Relaxed structures from a DFT study of CNC(CH3)(O)NC adsorbed on Ni(111)

They can include metastable forms and reference structures, such as a clean host or a free molecule. Learned potentials proposed many of the starting structures, and made any amorphous part.

A slab (C4H3N2Ni64O, net moment 38 μB), relaxed in rev-vdW-DF2 with the first 32 atoms held:
74
Lattice="9.8909 0 0 -4.9455 8.5658 0 0 0 25" pbc="T T F"
Ni 0 0 6
Ni 2.473 0 6
Ni 4.946 0 6
Ni 7.418 0 6
Ni -1.236 2.141 6
Ni 1.236 2.141 6
Ni 3.709 2.141 6
Ni 6.182 2.141 6
Ni -2.473 4.283 6
Ni 0 4.283 6
Ni 2.473 4.283 6
Ni 4.946 4.283 6
Ni -3.709 6.424 6
Ni -1.236 6.424 6
Ni 1.236 6.424 6
Ni 3.709 6.424 6
Ni 0 1.428 8.019
Ni 2.473 1.428 8.019
Ni 4.946 1.428 8.019
Ni 7.418 1.428 8.019
Ni -1.236 3.569 8.019
Ni 1.236 3.569 8.019
Ni 3.709 3.569 8.019
Ni 6.182 3.569 8.019
Ni -2.473 5.71 8.019
Ni 0 5.71 8.019
Ni 2.473 5.71 8.019
Ni 4.946 5.71 8.019
Ni -3.709 7.852 8.019
Ni -1.236 7.852 8.019
Ni 1.236 7.852 8.019
Ni 3.709 7.852 8.019
Ni 1.243 0.708 10.028
Ni 3.717 0.709 10.028
Ni 6.186 0.711 10.03
Ni 7.435 2.841 10.039
Ni 2.476 2.853 10.027
Ni 4.958 2.856 10.035
Ni -1.224 4.996 10.004
Ni 1.246 4.989 10.027
Ni 3.726 4.987 10.047
Ni 6.174 4.999 10.007
Ni -2.457 7.123 10.045
Ni 0 7.127 10.041
Ni 2.479 7.134 10.027
Ni 4.949 7.139 10.023
Ni 8.659 0.728 10.058
Ni -0.011 2.847 10.06
Ni 1.265 2.132 12.022
Ni 3.695 2.121 12.025
Ni -2.488 4.314 11.979
Ni 0.036 4.285 12.044
Ni 2.494 4.277 12.023
Ni 1.27 6.43 12.026
Ni 3.715 6.418 12.026
Ni 6.159 6.461 12.016
Ni -0.004 8.547 12.023
Ni 2.472 8.547 12.02
Ni -4.93 8.551 12.022
Ni -2.46 8.557 12.028
Ni 6.164 2.107 12.055
Ni 4.952 4.276 12.146
Ni -1.226 6.417 12.147
Ni -1.207 2.103 12.189
C 6.177 3.59 13.374
C -1.248 5.008 13.371
O -1.259 2.18 14.063
N 6.586 3.295 14.501
N -1.202 4.512 14.501
C -1.814 3.148 14.818
C -1.651 2.869 16.298
H 7.759 1.912 16.532
H -0.581 2.812 16.53
H -2.115 3.671 16.886

A slab (C4H3N2Ni64O, net moment 38.2 μB), relaxed in rev-vdW-DF2 with the first 32 atoms held:
74
Lattice="9.8909 0 0 -4.9455 8.5658 0 0 0 25" pbc="T T F"
Ni 0 0 6
Ni 2.473 0 6
Ni 4.946 0 6
Ni 7.418 0 6
Ni -1.236 2.141 6
Ni 1.236 2.141 6
Ni 3.709 2.141 6
Ni 6.182 2.141 6
Ni -2.473 4.283 6
Ni 0 4.283 6
Ni 2.473 4.283 6
Ni 4.946 4.283 6
Ni -3.709 6.424 6
Ni -1.236 6.424 6
Ni 1.236 6.424 6
Ni 3.709 6.424 6
Ni 0 1.428 8.019
Ni 2.473 1.428 8.019
Ni 4.946 1.428 8.019
Ni 7.418 1.428 8.019
Ni -1.236 3.569 8.019
Ni 1.236 3.569 8.019
Ni 3.709 3.569 8.019
Ni 6.182 3.569 8.019
Ni -2.473 5.71 8.019
Ni 0 5.71 8.019
Ni 2.473 5.71 8.019
Ni 4.946 5.71 8.019
Ni -3.709 7.852 8.019
Ni -1.236 7.852 8.019
Ni 1.236 7.852 8.019
Ni 3.709 7.852 8.019
Ni 1.236 0.696 10.043
Ni 3.708 0.703 10.048
Ni 8.649 0.706 10.027
Ni 0.007 2.846 10.022
Ni 2.485 2.843 10.015
Ni 4.952 2.859 10.044
Ni 7.417 2.854 10.025
Ni -1.234 4.997 10.027
Ni 1.247 4.995 10.023
Ni 3.722 4.99 10.018
Ni 6.185 5.001 10.036
Ni -2.478 7.133 10.04
Ni -0.005 7.14 10.023
Ni 2.474 7.141 10.037
Ni 4.947 7.14 10.035
Ni 6.203 0.7 10.073
Ni 3.725 2.137 12.026
Ni 6.186 2.143 12.029
Ni -1.233 2.183 12.003
Ni 1.263 2.168 12.007
Ni 2.454 4.241 12.007
Ni -2.436 4.267 12.02
Ni 0.011 4.279 12.024
Ni -1.21 6.404 12.028
Ni 1.19 6.412 12.012
Ni 3.593 6.376 12.01
Ni 0.012 8.562 12.036
Ni 0.006 0.069 12.052
Ni 4.977 4.259 12.126
Ni -3.672 6.408 12.138
Ni -2.433 8.556 12.132
Ni 2.466 8.556 12.162
C 4.871 5.681 13.302
C -3.542 7.942 13.437
O 8.717 0.008 13.656
N 4.122 6.272 14.134
C 4.364 7.693 14.599
N -4.075 7.963 14.561
H 2.694 7.683 15.924
C 3.77 7.889 15.97
H 8.883 0.359 16.291
H 4.243 7.203 16.684

A slab (C4H3N2Ni64O, net moment 37.7 μB), relaxed in rev-vdW-DF2 with the first 32 atoms held:
74
Lattice="9.8909 0 0 -4.9455 8.5658 0 0 0 25" pbc="T T F"
Ni 0 0 6
Ni 2.473 0 6
Ni 4.946 0 6
Ni 7.418 0 6
Ni -1.236 2.141 6
Ni 1.236 2.141 6
Ni 3.709 2.141 6
Ni 6.182 2.141 6
Ni -2.473 4.283 6
Ni 0 4.283 6
Ni 2.473 4.283 6
Ni 4.946 4.283 6
Ni -3.709 6.424 6
Ni -1.236 6.424 6
Ni 1.236 6.424 6
Ni 3.709 6.424 6
Ni 0 1.428 8.019
Ni 2.473 1.428 8.019
Ni 4.946 1.428 8.019
Ni 7.418 1.428 8.019
Ni -1.236 3.569 8.019
Ni 1.236 3.569 8.019
Ni 3.709 3.569 8.019
Ni 6.182 3.569 8.019
Ni -2.473 5.71 8.019
Ni 0 5.71 8.019
Ni 2.473 5.71 8.019
Ni 4.946 5.71 8.019
Ni -3.709 7.852 8.019
Ni -1.236 7.852 8.019
Ni 1.236 7.852 8.019
Ni 3.709 7.852 8.019
Ni 1.225 0.708 10.029
Ni 3.722 0.712 10.024
Ni 8.652 0.709 10.029
Ni 4.951 2.848 10.019
Ni -0.001 2.854 10.024
Ni 2.479 2.856 10.032
Ni -1.239 5 10.044
Ni 1.241 5.002 10.028
Ni 6.191 4.974 9.996
Ni -2.454 7.143 10.002
Ni 2.49 7.135 10.047
Ni 4.955 7.134 10.026
Ni 6.174 0.694 10.056
Ni 7.42 2.863 10.062
Ni 3.719 5.02 10.053
Ni 0 7.131 10.074
Ni 6.192 6.388 11.938
Ni 7.41 0.008 12.032
Ni 2.481 0.082 12.003
Ni -1.218 2.127 12.028
Ni 6.183 2.12 12.032
Ni 1.237 2.164 12.018
Ni 3.716 2.175 12.027
Ni 4.931 4.235 11.998
Ni 0.045 4.266 12.011
Ni 2.492 4.297 12.034
Ni 1.302 6.412 12.036
Ni 0.002 0.016 12.094
Ni 7.424 4.2 12.104
Ni -1.168 6.426 12.126
Ni 4.961 0.019 12.197
Ni 3.753 6.448 12.202
O -2.524 5.751 13.39
C 5.142 7.154 13.358
C -1.257 7.953 13.376
N -1.912 7.793 14.438
N 5.697 7.059 14.484
C -2.805 6.632 14.576
H -1.468 5.526 15.829
C -2.516 5.851 15.835
H 6.714 4.975 15.873
H -2.699 6.487 16.709

A slab (C4H3N2Ni64O, net moment 38.1 μB), relaxed in rev-vdW-DF2 with the first 32 atoms held:
74
Lattice="9.8909 0 0 -4.9455 8.5658 0 0 0 25" pbc="T T F"
Ni 0 0 6
Ni 2.473 0 6
Ni 4.946 0 6
Ni 7.418 0 6
Ni -1.236 2.141 6
Ni 1.236 2.141 6
Ni 3.709 2.141 6
Ni 6.182 2.141 6
Ni -2.473 4.283 6
Ni 0 4.283 6
Ni 2.473 4.283 6
Ni 4.946 4.283 6
Ni -3.709 6.424 6
Ni -1.236 6.424 6
Ni 1.236 6.424 6
Ni 3.709 6.424 6
Ni 0 1.428 8.019
Ni 2.473 1.428 8.019
Ni 4.946 1.428 8.019
Ni 7.418 1.428 8.019
Ni -1.236 3.569 8.019
Ni 1.236 3.569 8.019
Ni 3.709 3.569 8.019
Ni 6.182 3.569 8.019
Ni -2.473 5.71 8.019
Ni 0 5.71 8.019
Ni 2.473 5.71 8.019
Ni 4.946 5.71 8.019
Ni -3.709 7.852 8.019
Ni -1.236 7.852 8.019
Ni 1.236 7.852 8.019
Ni 3.709 7.852 8.019
Ni 3.715 0.696 10.047
Ni 8.66 0.718 10.023
Ni 2.477 2.846 10.027
Ni 4.954 2.847 10.027
Ni 0.007 2.86 10.043
Ni 7.425 2.861 10.043
Ni -1.23 4.989 10.04
Ni 1.241 4.99 10.025
Ni 3.716 4.992 10.031
Ni 6.19 4.991 10.023
Ni -2.475 7.139 10.017
Ni 0.011 7.139 10.018
Ni 2.479 7.136 10.021
Ni 4.948 7.138 10.021
Ni 1.259 0.699 10.063
Ni 6.169 0.698 10.062
Ni -1.227 2.142 12.025
Ni 1.241 2.129 12.031
Ni 6.197 2.129 12.03
Ni 3.718 2.158 12.013
Ni 2.51 4.255 12.032
Ni 4.927 4.255 12.032
Ni -1.226 6.379 12.001
Ni 1.308 6.398 12.048
Ni 3.716 6.423 12.016
Ni 6.127 6.399 12.043
Ni 2.5 8.564 12.021
Ni 4.933 8.564 12.021
Ni 2.436 0.018 12.117
Ni 4.999 0.017 12.116
Ni 0.056 4.244 12.137
Ni 7.383 4.245 12.136
C -2.644 5.644 13.356
C 0.181 5.647 13.356
O -1.231 7.904 13.466
N -2.414 6.127 14.488
N -0.047 6.128 14.49
C -1.232 6.986 14.628
C -1.234 7.783 15.902
H -2.133 8.411 15.935
H -0.337 8.415 15.936
H -1.233 7.1 16.761

A slab (C4H3N2Ni64O, net moment 38.4 μB), relaxed in rev-vdW-DF2 with the first 32 atoms held:
74
Lattice="9.8909 0 0 -4.9455 8.5658 0 0 0 25" pbc="T T F"
Ni 0 0 6
Ni 2.473 0 6
Ni 4.946 0 6
Ni 7.418 0 6
Ni -1.236 2.141 6
Ni 1.236 2.141 6
Ni 3.709 2.141 6
Ni 6.182 2.141 6
Ni -2.473 4.283 6
Ni 0 4.283 6
Ni 2.473 4.283 6
Ni 4.946 4.283 6
Ni -3.709 6.424 6
Ni -1.236 6.424 6
Ni 1.236 6.424 6
Ni 3.709 6.424 6
Ni 0 1.428 8.019
Ni 2.473 1.428 8.019
Ni 4.946 1.428 8.019
Ni 7.418 1.428 8.019
Ni -1.236 3.569 8.019
Ni 1.236 3.569 8.019
Ni 3.709 3.569 8.019
Ni 6.182 3.569 8.019
Ni -2.473 5.71 8.019
Ni 0 5.71 8.019
Ni 2.473 5.71 8.019
Ni 4.946 5.71 8.019
Ni -3.709 7.852 8.019
Ni -1.236 7.852 8.019
Ni 1.236 7.852 8.019
Ni 3.709 7.852 8.019
Ni 1.234 0.705 10.047
Ni 3.711 0.706 10.038
Ni 8.655 0.713 10.031
Ni 0.008 2.849 10.023
Ni 2.464 2.84 10.034
Ni 4.939 2.845 10.019
Ni 7.413 2.856 10.011
Ni -1.218 4.989 10.048
Ni 1.235 4.987 10.039
Ni 3.705 4.994 10.023
Ni 6.186 4.997 10.016
Ni -2.462 7.145 10.042
Ni 0.006 7.134 10.027
Ni 4.954 7.137 10.016
Ni 6.204 0.698 10.07
Ni 2.478 7.146 10.053
Ni 3.732 2.145 12.025
Ni 6.131 2.156 12.019
Ni 8.54 2.177 11.995
Ni 2.501 4.287 12.018
Ni 4.946 4.275 12.019
Ni 7.388 4.313 12.01
Ni -3.688 6.388 12.006
Ni -1.217 6.419 12.03
Ni 1.234 6.415 12.026
Ni 3.717 6.369 12.011
Ni 4.941 8.501 12.044
Ni 0.013 8.552 12.034
Ni 1.268 2.139 12.143
Ni 0.02 4.285 12.143
Ni -2.433 8.554 12.132
Ni 7.409 0.019 12.169
C -0.093 2.85 13.307
C 1.394 0.598 13.432
O 3.769 8.505 13.654
N -0.838 2.246 14.136
N 0.868 0.572 14.559
C 9.304 0.832 14.597
H 7.634 0.822 15.924
C 8.712 0.627 15.968
H 3.945 8.158 16.286
H -0.713 1.316 16.683
